Relaxed surfaces of Rh2Cu (P-3m1)

Miller indices refer to the conventional cell with roughly a = 2.7 Å, c = 6.5 Å. A slab's termination, or an adsorbate's site, needn't be the most stable one. Unless it was free, the lattice is the bulk crystal's, which may come from another functional.

A (0001) slab (2 Cu and 4 Rh atoms), relaxed in r2SCAN with the first 2 atoms held:
6
Lattice="2.664 0 0 -1.332 2.3071 0 0 0 25.0439" pbc="T T F"
Rh 1.332 0.769 11.462
Cu 0 0 13.582
Cu 0 0 7.194
Rh 0 1.538 9.291
Rh 0 1.538 15.691
Rh 1.332 0.769 17.844

A (01-11) slab (7 Cu and 14 Rh atoms), relaxed in r2SCAN:
21
Lattice="2.664 0 0 -1.332 6.8144 0 0 0 27.3769" pbc="T T F"
Cu 0.001 0.084 7.235
Rh 1.333 2.33 7.219
Rh 0.001 4.603 7.215
Rh 1.332 5.369 9.349
Cu 1.333 0.794 9.365
Rh 0.001 3.026 9.354
Cu 0 1.547 11.515
Rh 1.332 3.798 11.512
Rh 0.001 6.097 11.508
Rh 0 0.086 13.683
Cu 1.332 2.343 13.688
Rh 0 4.6 13.694
Rh 1.332 0.889 15.865
Cu 0 3.14 15.862
Rh 1.331 5.404 15.869
Rh -0.001 1.661 18.023
Cu 1.331 3.893 18.012
Rh 0 6.132 18.028
Cu -0.001 4.602 20.142
Rh -0.001 0.084 20.162
Rh 1.331 2.356 20.158

A (01-12) slab (16 Cu and 32 Rh atoms), relaxed in r2SCAN:
48
Lattice="2.664 0 0 0 15.7994 0 0 0 29.3211" pbc="T T F"
Cu 0 0.073 7.354
Rh 1.332 13.661 7.834
Rh 1.332 5.695 7.871
Rh 0 3.536 8.452
Rh 0 11.5 8.467
Cu 1.332 1.402 9.024
Cu 1.332 9.334 9.038
Rh 0 7.165 9.582
Rh 0 15.006 9.695
Rh 1.332 4.88 10.292
Rh 1.332 12.741 10.337
Cu 0 2.694 10.924
Cu 0 10.578 10.93
Rh 1.332 0.515 11.542
Rh 1.332 8.4 11.521
Rh 0 6.184 12.149
Rh 0 14.102 12.179
Cu 1.332 4.034 12.776
Cu 1.332 11.939 12.808
Rh 0 1.872 13.408
Rh 0 9.773 13.403
Rh 1.332 7.565 14.028
Rh 1.332 15.457 14.053
Cu 0 5.393 14.642
Cu 0 13.287 14.679
Rh 1.332 3.224 15.269
Rh 1.332 11.115 15.293
Rh 0 1.009 15.913
Rh 0 8.908 15.918
Cu 1.332 6.741 16.513
Cu 1.332 14.647 16.545
Rh 0 4.579 17.142
Rh 0 12.496 17.172
Rh 1.332 2.366 17.779
Rh 1.332 10.281 17.8
Cu 0 0.187 18.397
Cu 0 8.102 18.391
Rh 1.332 5.939 18.984
Rh 1.332 13.801 19.029
Rh 0 3.675 19.626
Rh 0 11.516 19.739
Cu 1.332 1.479 20.297
Cu 1.332 9.346 20.283
Rh 0 7.18 20.855
Rh 0 15.145 20.87
Rh 1.332 5.02 21.487
Rh 1.332 12.986 21.451
Cu 0 2.809 21.967

A (10-10) slab (14 Cu and 28 Rh atoms), relaxed in r2SCAN:
42
Lattice="2.664 0 0 0 12.824 0 0 0 30.4899" pbc="T T F"
Cu 0 0.063 7.46
Rh 1.332 2.17 8.014
Rh 1.332 8.602 8.04
Rh 0 4.283 8.741
Rh 0 10.695 8.681
Cu 1.332 6.403 9.449
Cu 1.332 12.806 9.564
Rh 0 2.114 10.261
Rh 0 8.473 10.261
Rh 1.332 4.325 11.02
Rh 1.332 10.691 11.002
Cu 0 6.403 11.806
Cu 0 12.813 11.801
Rh 1.332 2.111 12.541
Rh 1.332 8.512 12.547
Rh 0 4.278 13.307
Rh 0 10.685 13.296
Cu 1.332 6.406 14.101
Cu 1.332 12.82 14.085
Rh 0 2.124 14.863
Rh 0 8.531 14.877
Rh 1.332 4.288 15.627
Rh 1.332 10.705 15.612
Cu 0 0.006 16.389
Cu 0 6.416 16.405
Rh 1.332 2.134 17.182
Rh 1.332 8.551 17.194
Rh 0 4.301 17.948
Rh 0 10.724 17.942
Cu 1.332 0.009 18.684
Cu 1.332 6.423 18.689
Rh 0 2.087 19.47
Rh 0 8.545 19.488
Rh 1.332 4.298 20.229
Rh 1.332 10.763 20.229
Cu 0 6.43 20.926
Cu 0 0.009 21.041
Rh 1.332 2.129 21.749
Rh 1.332 8.541 21.809
Rh 0 4.242 22.476
Rh 0 10.634 22.45
Cu 1.332 6.349 23.03
